Relaxed structures: P63/mmc Na3Sb(10-10) on Pnma SrCaSi(001)

3 cells of Na3Sb(10-10) on 4 of SrCaSi(001), with [0001] along [010]; the film is strained by +4.2% and +1.5% in the plane and −0.8% along its normal. The learned potential PET-MAD placed the film on the substrate, for up to three pairs of terminations. DFT then relaxed up to 6 Å on each side of the interface, with the rest of the substrate held and the rest of the film rigid, and the same atoms of each slab alone.

The strained slab of P63/mmc Na3Sb(10-10) alone (90 Na and 30 Sb atoms), relaxed in r2SCAN+rVV10:
120
Lattice="9.8219 0 0 0 16.1323 0 0 0 35.84" pbc="T T F"
Na 6.144 0.133 6.608
Na 6.144 5.511 6.608
Na 6.144 10.888 6.608
Sb 6.136 2.821 8.098
Sb 6.136 8.198 8.098
Sb 6.136 13.576 8.098
Na 2.96 2.817 8.185
Na 9.311 2.815 8.185
Na 2.96 8.195 8.185
Na 9.311 8.192 8.185
Na 2.96 13.572 8.185
Na 9.311 13.57 8.185
Sb 1.225 0.126 9.444
Sb 1.225 5.504 9.444
Sb 1.225 10.881 9.444
Na 4.511 0.124 9.612
Na 7.76 0.125 9.619
Na 4.511 5.502 9.612
Na 7.76 5.503 9.619
Na 4.511 10.879 9.612
Na 7.76 10.88 9.619
Na 1.225 2.814 11.067
Na 6.134 2.813 11.118
Na 1.225 8.191 11.067
Na 6.134 8.191 11.118
Na 1.225 13.569 11.067
Na 6.134 13.568 11.118
Na 2.853 0.126 12.612
Sb 6.135 0.125 12.595
Na 9.414 0.126 12.614
Na 2.853 5.503 12.612
Sb 6.135 5.502 12.595
Na 9.414 5.503 12.614
Na 2.853 10.881 12.612
Sb 6.135 10.88 12.595
Na 9.414 10.881 12.614
Sb 1.223 2.814 14.145
Na 4.502 2.816 14.125
Na 7.765 2.813 14.125
Sb 1.223 8.192 14.145
Na 4.502 8.193 14.125
Na 7.765 8.191 14.125
Sb 1.223 13.569 14.145
Na 4.502 13.57 14.125
Na 7.765 13.568 14.125
Na 6.134 0.125 15.639
Na 6.134 5.502 15.639
Na 6.134 10.88 15.639
Na 1.223 0.127 15.65
Na 1.223 5.504 15.65
Na 1.223 10.881 15.65
Sb 6.135 2.813 17.145
Sb 6.135 8.191 17.145
Sb 6.135 13.568 17.145
Na 2.853 2.815 17.163
Na 9.414 2.815 17.165
Na 2.853 8.192 17.163
Na 9.414 8.192 17.165
Na 2.853 13.57 17.163
Na 9.414 13.569 17.165
Sb 1.223 0.126 18.695
Na 4.502 0.127 18.676
Na 7.765 0.125 18.676
Sb 1.223 5.503 18.695
Na 4.502 5.504 18.676
Na 7.765 5.502 18.676
Sb 1.223 10.88 18.695
Na 4.502 10.882 18.676
Na 7.765 10.88 18.676
Na 1.223 2.815 20.201
Na 6.134 2.814 20.189
Na 1.223 8.193 20.201
Na 6.134 8.191 20.189
Na 1.223 13.57 20.201
Na 6.134 13.569 20.189
Na 2.853 0.126 21.713
Sb 6.135 0.125 21.695
Na 9.414 0.126 21.715
Na 2.853 5.503 21.713
Sb 6.135 5.502 21.695
Na 9.414 5.503 21.715
Na 2.853 10.881 21.713
Sb 6.135 10.88 21.695
Na 9.414 10.881 21.715
Sb 1.223 2.814 23.245
Na 4.502 2.816 23.226
Na 7.765 2.813 23.226
Sb 1.223 8.192 23.245
Na 4.502 8.193 23.226
Na 7.765 8.191 23.226
Sb 1.223 13.569 23.245
Na 4.502 13.57 23.226
Na 7.765 13.568 23.226
Na 1.227 0.125 24.712
Na 1.227 5.503 24.712
Na 1.227 10.88 24.712
Na 6.138 0.122 24.767
Na 6.138 5.5 24.767
Na 6.138 10.877 24.767
Na 2.844 2.816 26.202
Na 9.42 2.812 26.213
Na 2.844 8.193 26.202
Na 9.42 8.19 26.213
Na 2.844 13.57 26.202
Na 9.42 13.567 26.213
Sb 6.132 2.815 26.401
Sb 6.132 8.193 26.401
Sb 6.132 13.57 26.401
Na 4.401 0.127 27.641
Na 7.863 0.129 27.641
Na 4.401 5.505 27.641
Na 7.863 5.506 27.641
Na 4.401 10.882 27.641
Na 7.863 10.884 27.641
Sb 1.222 0.138 27.745
Sb 1.222 5.515 27.745
Sb 1.222 10.893 27.745
Na 1.243 2.827 29.194
Na 1.243 8.205 29.194
Na 1.243 13.582 29.194
